Relaxed surfaces of GdCd7Zn8Te7SbSe8 (R3m)

Miller indices refer to the conventional cell with roughly a = 8.7 Å, c = 42.4 Å. A slab's termination, or an adsorbate's site, needn't be the most stable one. Unless it was free, the lattice is the bulk crystal's, which may come from another functional.

A (11-20) slab (21 Cd, 3 Gd, 3 Sb, 24 Se, 21 Te and 24 Zn atoms, net moment 21 μB), relaxed in r2SCAN+rVV10 with the first 32 atoms held:
96
Lattice="14.9035 0 0 -5.0484 14.1503 0 0 0 26.3775" pbc="T T F"
Se -1.196 6.125 12.027
Zn 1.102 7.014 12.14
Cd 10.967 10.536 12.144
Zn 6.015 14.037 12.063
Te 10.886 2.543 12.2
Te 3.514 2.585 12.185
Cd 6.197 3.544 12.188
Cd 13.491 3.461 12.219
Se 6.191 6.186 12.2
Te 8.361 9.618 12.164
Te 0.99 9.66 12.179
Cd 3.673 10.619 12.176
Se 3.667 13.261 12.164
Zn -1.422 14.089 12.224
Zn 8.539 6.961 12.301
Se -3.72 13.2 12.337
Cd 7.586 0.048 14.35
Se -0.043 2.643 14.35
Se 7.443 2.677 14.35
Zn 2.266 3.467 14.35
Zn 9.732 3.618 14.35
Te 2.254 6.117 14.35
Sb 9.872 6.181 14.35
Cd 4.939 7.071 14.35
Gd -2.247 7.174 14.35
Se 4.89 9.72 14.35
Se -2.548 9.915 14.35
Zn -0.184 10.62 14.35
Zn 7.216 10.55 14.35
Te -0.136 13.244 14.35
Te 7.089 13.185 14.35
Cd 9.683 14.135 14.35
Te 10.765 2.643 7.638
Se -1.344 6.323 7.642
Te 8.305 9.654 7.641
Te 3.408 2.618 7.701
Se 6.095 6.238 7.697
Te 0.891 9.734 7.694
Se -3.716 13.211 7.662
Se 3.561 13.36 7.667
Cd 13.109 3.868 8.309
Zn 3.356 0.139 8.367
Zn 10.715 0.131 8.383
Cd 5.827 3.777 8.411
Zn 8.156 7.205 8.376
Zn 0.697 7.268 8.4
Cd 10.7 10.728 8.373
Cd 3.31 10.897 8.4
Cd 12.336 7.057 9.843
Zn 9.786 3.416 9.939
Zn -0.191 10.5 9.941
Zn 7.253 10.612 9.905
Cd 2.5 14.118 9.933
Gd 0.222 0.085 9.977
Se -0.043 2.834 10.003
Zn 2.357 3.48 9.955
Te 2.36 6.126 10.016
Cd 5.039 7.072 9.961
Se 4.944 9.715 10.039
Sb 7.312 13.194 9.983
Se 7.453 2.62 10.063
Te 9.723 6.074 10.066
Se -2.517 9.701 10.077
Te -0.176 13.157 10.094
Te 3.585 2.556 16.44
Se -3.771 13.245 16.385
Te 10.947 2.504 16.473
Se 6.236 6.175 16.462
Zn 8.617 6.921 16.499
Te 1.028 9.632 16.481
Te 8.376 9.599 16.516
Se 3.736 13.262 16.522
Zn -1.438 14.042 16.5
Cd 13.59 3.348 16.613
Cd 6.247 3.536 16.571
Zn 1.099 6.956 16.625
Cd 3.735 10.611 16.601
Cd 10.966 10.572 16.569
Se -1.23 6.073 16.696
Zn 6.157 13.989 16.781
Cd 7.074 0.242 18.109
Zn 9.394 3.694 18.144
Zn 2.039 3.76 18.115
Cd 4.647 7.377 18.114
Zn -0.639 10.778 18.08
Cd 11.862 7.293 18.196
Zn 6.931 10.929 18.277
Se 0.042 2.629 18.781
Se 7.323 2.711 18.825
Se -2.691 9.817 18.777
Se 4.851 9.834 18.837
Te -0.453 13.254 18.808
Gd -4.71 14.058 18.823
Te 2.236 6.199 18.852
Te 9.488 6.152 18.911
Sb 7.355 13.34 18.976

A (01-18) slab (21 Cd, 3 Gd, 3 Sb, 24 Se, 21 Te and 24 Zn atoms, net moment 20.9 μB), relaxed in r2SCAN+rVV10 with the first 32 atoms held:
96
Lattice="8.674 0 0 0 24.4604 0 0 0 26.554" pbc="T T F"
Te 2.186 19.417 12.001
Te 6.488 19.417 12.001
Zn 0 5.7 12.079
Te 2.165 7.228 12.081
Te 6.509 7.228 12.081
Zn 0 17.944 12.098
Cd 4.337 24.034 12.138
Se 2.323 1.339 12.244
Se 6.351 1.339 12.244
Zn 4.337 5.715 12.185
Zn 4.337 17.855 12.21
Cd 4.337 11.947 12.254
Se 2.186 13.481 12.256
Se 6.488 13.481 12.256
Cd 0 12.017 12.367
Gd 0 24.335 12.491
Te 0 4.157 14.233
Zn 2.287 14.947 14.247
Zn 6.387 14.947 14.247
Te 0 16.316 14.174
Zn 2.211 2.699 14.299
Zn 6.463 2.699 14.299
Cd 2.206 21.012 14.256
Cd 6.468 21.012 14.256
Te 4.337 4.236 14.353
Cd 2.162 8.862 14.416
Cd 6.512 8.862 14.416
Se 0 10.379 14.429
Se 4.337 10.375 14.387
Sb 4.337 16.486 14.382
Se 4.337 22.602 14.382
Se 0 22.503 14.553
Te 2.191 1.392 7.521
Te 6.483 1.392 7.521
Te 2.15 13.45 7.636
Te 6.524 13.45 7.636
Gd 4.337 5.538 7.807
Se 2.249 7.293 7.832
Se 6.425 7.293 7.832
Se 2.175 19.715 7.778
Se 6.499 19.715 7.778
Zn 4.337 0.133 8.301
Zn 4.337 12.295 8.345
Zn 0 0.12 8.382
Zn 0 12.237 8.393
Cd 0 6.204 8.475
Cd 0 18.51 8.471
Cd 4.337 18.508 8.521
Zn 2.053 21.056 9.805
Zn 6.621 21.056 9.805
Te 4.337 22.514 9.827
Zn 2.198 8.727 9.9
Zn 6.476 8.727 9.9
Te 4.337 10.251 9.934
Cd 2.175 2.69 9.97
Cd 6.499 2.69 9.97
Te 0 10.211 10
Cd 2.173 14.942 10.033
Cd 6.501 14.942 10.033
Sb 0 22.642 10.047
Se 0 4.212 10.128
Se 0 16.489 10.11
Se 4.337 16.486 10.142
Se 4.337 4.263 10.199
Te 2.131 13.192 16.244
Te 6.543 13.192 16.244
Te 2.174 1.042 16.345
Te 6.5 1.042 16.345
Zn 4.337 23.965 16.443
Zn 4.337 11.733 16.508
Cd 0 17.758 16.547
Se 2.008 19.609 16.542
Se 6.666 19.609 16.542
Cd 0 5.821 16.641
Se 2.15 7.336 16.564
Se 6.524 7.336 16.564
Zn 0 23.999 16.555
Zn 0 11.566 16.693
Cd 4.337 5.904 16.763
Gd 4.337 18.125 16.878
Zn 2.103 21.476 18.029
Zn 6.571 21.476 18.029
Cd 2.177 3.191 18.138
Cd 6.497 3.191 18.138
Zn 2.021 9.245 18.128
Zn 6.653 9.245 18.128
Cd 2.122 15.175 18.113
Cd 6.552 15.175 18.113
Te 4.337 10.324 18.672
Te 4.337 22.603 18.691
Se 0 4.357 18.839
Se 0 16.524 18.839
Te 0 22.718 18.836
Se 4.337 4.354 18.897
Sb 0 10.491 19.029
Se 4.337 16.349 18.955

A (01-15) slab (14 Cd, 2 Gd, 2 Sb, 16 Se, 14 Te and 16 Zn atoms, net moment 14.1 μB), relaxed in r2SCAN+rVV10 with the first 24 atoms held:
64
Lattice="8.674 0 0 4.337 18.8091 0 0 0 25.8182" pbc="T T F"
Zn 2.126 2.192 10.932
Zn 6.548 2.192 10.932
Zn 8.674 11.526 10.902
Zn 4.337 11.465 11.031
Se 2.186 7.218 12.079
Se 6.488 7.218 12.079
Se 4.337 16.583 12.057
Se 8.674 16.527 12.247
Cd 6.468 15.007 12.3
Cd 10.88 15.007 12.3
Cd 4.337 5.725 12.428
Cd 8.674 5.819 12.522
Te 2.165 1.092 13.341
Te 6.509 1.092 13.341
Te 8.674 10.417 13.296
Sb 4.337 10.631 13.459
Zn 2.287 9.102 13.681
Zn 6.387 9.102 13.681
Zn 4.337 18.413 13.689
Zn 8.674 18.452 13.79
Se 6.66 14.206 14.85
Se 10.688 14.206 14.85
Se 4.337 4.683 14.865
Se 8.674 4.697 14.905
Sb 8.674 15.703 7.459
Te 2.171 6.223 7.708
Te 6.503 6.223 7.708
Te 4.337 15.562 7.697
Zn 6.62 14.727 8.578
Zn 10.728 14.727 8.578
Zn 4.337 5.276 8.663
Zn 8.674 5.296 8.674
Se 2.095 0.497 9.247
Se 6.579 0.497 9.247
Se 8.674 9.812 9.248
Se 4.337 9.847 9.269
Cd 4.337 17.72 9.418
Cd 2.181 8.414 9.527
Cd 6.493 8.414 9.527
Gd 8.674 17.771 9.614
Te 6.493 12.939 10.544
Te 10.855 12.939 10.544
Te 4.337 3.588 10.67
Te 8.674 3.679 10.738
Cd 2.164 3.175 15.229
Cd 6.51 3.175 15.229
Cd 8.674 12.394 15.196
Gd 4.337 12.83 15.435
Zn 6.556 16.275 15.915
Zn 10.792 16.275 15.915
Zn 4.337 6.713 16.002
Zn 8.674 6.698 16.079
Te 2.163 8.014 16.326
Te 6.511 8.014 16.326
Te 4.337 17.51 16.319
Te 8.674 17.617 16.408
Cd 8.674 1.275 17.424
Cd 6.533 10.538 17.434
Cd 10.815 10.538 17.434
Cd 4.337 1.402 17.503
Se 8.674 11.921 17.815
Se 2.132 2.625 17.853
Se 6.542 2.625 17.853
Se 4.337 11.81 18.019

A (10-11) slab (14 Cd, 2 Gd, 2 Sb, 16 Se, 14 Te and 16 Zn atoms, net moment 14 μB), relaxed in r2SCAN+rVV10 with the first 25 atoms held:
64
Lattice="8.674 0 0 -4.337 14.2585 0 0 0 30.1866" pbc="T T F"
Te 0 11.378 11.947
Zn -2.287 10.868 13.22
Zn 2.287 10.868 13.22
Zn 4.337 3.688 13.298
Zn 0 3.791 13.329
Se 4.337 1.274 13.729
Se -2.186 8.444 13.711
Se 2.186 8.444 13.711
Se 0 1.388 13.89
Cd 2.206 0.491 15.118
Cd 6.468 0.491 15.118
Cd 4.337 7.797 15.101
Cd 0 7.929 15.085
Te 4.337 4.992 15.605
Te 0 5.134 15.584
Te -2.151 12.032 15.614
Te 2.151 12.032 15.614
Zn 2.126 4.437 16.955
Zn 6.548 4.437 16.955
Zn 4.337 11.5 16.992
Zn 0 11.563 17.12
Se 2.014 2.001 17.324
Se 6.66 2.001 17.324
Se 0 9.11 17.439
Se 4.337 9.069 17.425
Te 4.337 3.436 7.93
Te -2.065 10.497 7.907
Te 2.065 10.497 7.907
Te 0 3 8.286
Zn 4.337 9.582 8.693
Cd 4.337 5.803 9.047
Zn 2.259 2.957 9.464
Zn 6.415 2.957 9.464
Zn 0 9.799 9.502
Se 2.402 0.43 9.838
Se 6.272 0.43 9.838
Se 0 7.419 9.818
Cd -2.725 12.117 9.982
Cd 2.725 12.117 9.982
Se 4.337 7.866 10.427
Gd 0 1.139 11.05
Cd -1.925 7.069 11.481
Cd 1.925 7.069 11.481
Cd 0 14.169 11.519
Te 2.191 4.223 11.87
Te 6.483 4.223 11.87
Sb 4.337 12.274 12.266
Gd 4.337 1.444 18.838
Cd -2.184 8.435 18.796
Cd 2.184 8.435 18.796
Cd 0 1.469 19.054
Te 2.124 5.673 19.3
Te 6.55 5.673 19.3
Te 4.337 12.829 19.266
Sb 0 12.737 19.46
Zn 4.337 4.608 20.184
Zn -2.209 11.681 20.167
Zn 2.209 11.681 20.167
Zn 0 4.431 20.278
Se 4.337 2.577 21.217
Se -2.476 9.549 21.226
Se 2.476 9.549 21.226
Cd 0 9.667 21.256
Se 0 2.451 21.372
